Relaxed structures: CsLi2Sb

In CsLi2Sb, one Sb atom in 8 was replaced by Sn or Bi. All runs used one cell of 32 atoms, in which the atoms and the lattice relaxed.

Sn substituting for Sb in CsLi2Sb (Pmmn), 1 in 8, spin-polarized, relaxed in HSE06:
{"group": "Fmm2", "cell": {"a": 15.215, "b": 19.305, "c": 14.001}, "sites": [["Cs", "8b", 0.25, 0.25, 0.3243], ["Cs", "8c", 0, 0.1253, 0.4258], ["Cs", "8c", 0, 0.1272, 0.9239], ["Cs", "8d", 0.2444, 0, 0.3267], ["Li", "8d", 0.1555, 0, 0.0838], ["Li", "8d", 0.1648, 0, 0.5941], ["Li", "16e", 0.0919, 0.1246, 0.1625], ["Li", "16e", 0.0936, 0.1272, 0.6644], ["Li", "16e", 0.158, 0.2496, 0.0858], ["Sb", "4a", 0, 0, 0.1902], ["Sb", "8c", 0, 0.2486, 0.19], ["Sb", "16e", 0.2492, 0.1253, 0.0578], ["Sn", "4a", 0, 0, 0.6905]]}

Sn substituting for Sb in CsLi2Sb (Pmmn), 1 in 8, spin-polarized, relaxed in PBEsol:
{"group": "Fmm2", "cell": {"a": 14.912, "b": 19.073, "c": 13.935}, "sites": [["Cs", "8b", 0.25, 0.25, 0.3234], ["Cs", "8c", 0, 0.1247, 0.4268], ["Cs", "8c", 0, 0.1256, 0.925], ["Cs", "8d", 0.2461, 0, 0.3253], ["Li", "8d", 0.1548, 0, 0.082], ["Li", "8d", 0.1592, 0, 0.5894], ["Li", "16e", 0.094, 0.1247, 0.1646], ["Li", "16e", 0.0957, 0.1259, 0.6666], ["Li", "16e", 0.1559, 0.2499, 0.0839], ["Sb", "4a", 0, 0, 0.1944], ["Sb", "8c", 0, 0.2495, 0.1947], ["Sb", "16e", 0.2493, 0.1255, 0.0537], ["Sn", "4a", 0, 0, 0.6976]]}

Sn substituting for Sb in CsLi2Sb (Pmmn), 1 in 8, spin-polarized, relaxed in r2SCAN:
{"group": "Fmm2", "cell": {"a": 15.226, "b": 19.366, "c": 14.043}, "sites": [["Cs", "8b", 0.25, 0.25, 0.3245], ["Cs", "8c", 0, 0.125, 0.4256], ["Cs", "8c", 0, 0.1268, 0.9234], ["Cs", "8d", 0.244, 0, 0.3268], ["Li", "8d", 0.1553, 0, 0.0832], ["Li", "8d", 0.1642, 0, 0.594], ["Li", "16e", 0.0922, 0.1246, 0.1628], ["Li", "16e", 0.0937, 0.1271, 0.665], ["Li", "16e", 0.1577, 0.2496, 0.0854], ["Sb", "4a", 0, 0, 0.1902], ["Sb", "8c", 0, 0.2485, 0.1903], ["Sb", "16e", 0.2494, 0.1252, 0.0576], ["Sn", "4a", 0, 0, 0.6915]]}

Bi substituting for Sb in CsLi2Sb (Pmmn), 1 in 8, relaxed in HSE06:
{"group": "Fmm2", "cell": {"a": 15.097, "b": 19.245, "c": 14.102}, "sites": [["Bi", "4a", 0, 0, 0.6972], ["Cs", "8b", 0.25, 0.25, 0.3246], ["Cs", "8c", 0, 0.1251, 0.4248], ["Cs", "8c", 0, 0.1266, 0.9261], ["Cs", "8d", 0.2488, 0, 0.3253], ["Li", "8d", 0.157, 0, 0.0858], ["Li", "8d", 0.1589, 0, 0.5865], ["Li", "16e", 0.0925, 0.1247, 0.1633], ["Li", "16e", 0.0934, 0.1266, 0.6634], ["Li", "16e", 0.1577, 0.2496, 0.0861], ["Sb", "4a", 0, 0, 0.1922], ["Sb", "8c", 0, 0.2494, 0.1916], ["Sb", "16e", 0.2499, 0.1251, 0.0574]]}

Bi substituting for Sb in CsLi2Sb (Pmmn), 1 in 8, relaxed in PBEsol:
{"group": "Fmm2", "cell": {"a": 14.859, "b": 19.141, "c": 13.917}, "sites": [["Bi", "4a", 0, 0, 0.7014], ["Cs", "8b", 0.25, 0.25, 0.324], ["Cs", "8c", 0, 0.125, 0.4255], ["Cs", "8c", 0, 0.127, 0.9269], ["Cs", "8d", 0.2485, 0, 0.3247], ["Li", "8d", 0.1557, 0, 0.0833], ["Li", "8d", 0.1577, 0, 0.5845], ["Li", "16e", 0.0937, 0.1247, 0.1655], ["Li", "16e", 0.0946, 0.1266, 0.6655], ["Li", "16e", 0.1566, 0.2496, 0.0839], ["Sb", "4a", 0, 0, 0.1958], ["Sb", "8c", 0, 0.2494, 0.1952], ["Sb", "16e", 0.2499, 0.1251, 0.0537]]}

Bi substituting for Sb in CsLi2Sb (Pmmn), 1 in 8, relaxed in r2SCAN:
{"group": "Fmm2", "cell": {"a": 15.122, "b": 19.308, "c": 14.137}, "sites": [["Bi", "4a", 0, 0, 0.6975], ["Cs", "8b", 0.25, 0.25, 0.3249], ["Cs", "8c", 0, 0.1251, 0.4246], ["Cs", "8c", 0, 0.1268, 0.9259], ["Cs", "8d", 0.2486, 0, 0.3256], ["Li", "8d", 0.1567, 0, 0.0852], ["Li", "8d", 0.1587, 0, 0.5863], ["Li", "16e", 0.0927, 0.1247, 0.1637], ["Li", "16e", 0.0936, 0.1266, 0.6638], ["Li", "16e", 0.1575, 0.2496, 0.0857], ["Sb", "4a", 0, 0, 0.1923], ["Sb", "8c", 0, 0.2494, 0.1917], ["Sb", "16e", 0.2499, 0.1251, 0.0573]]}
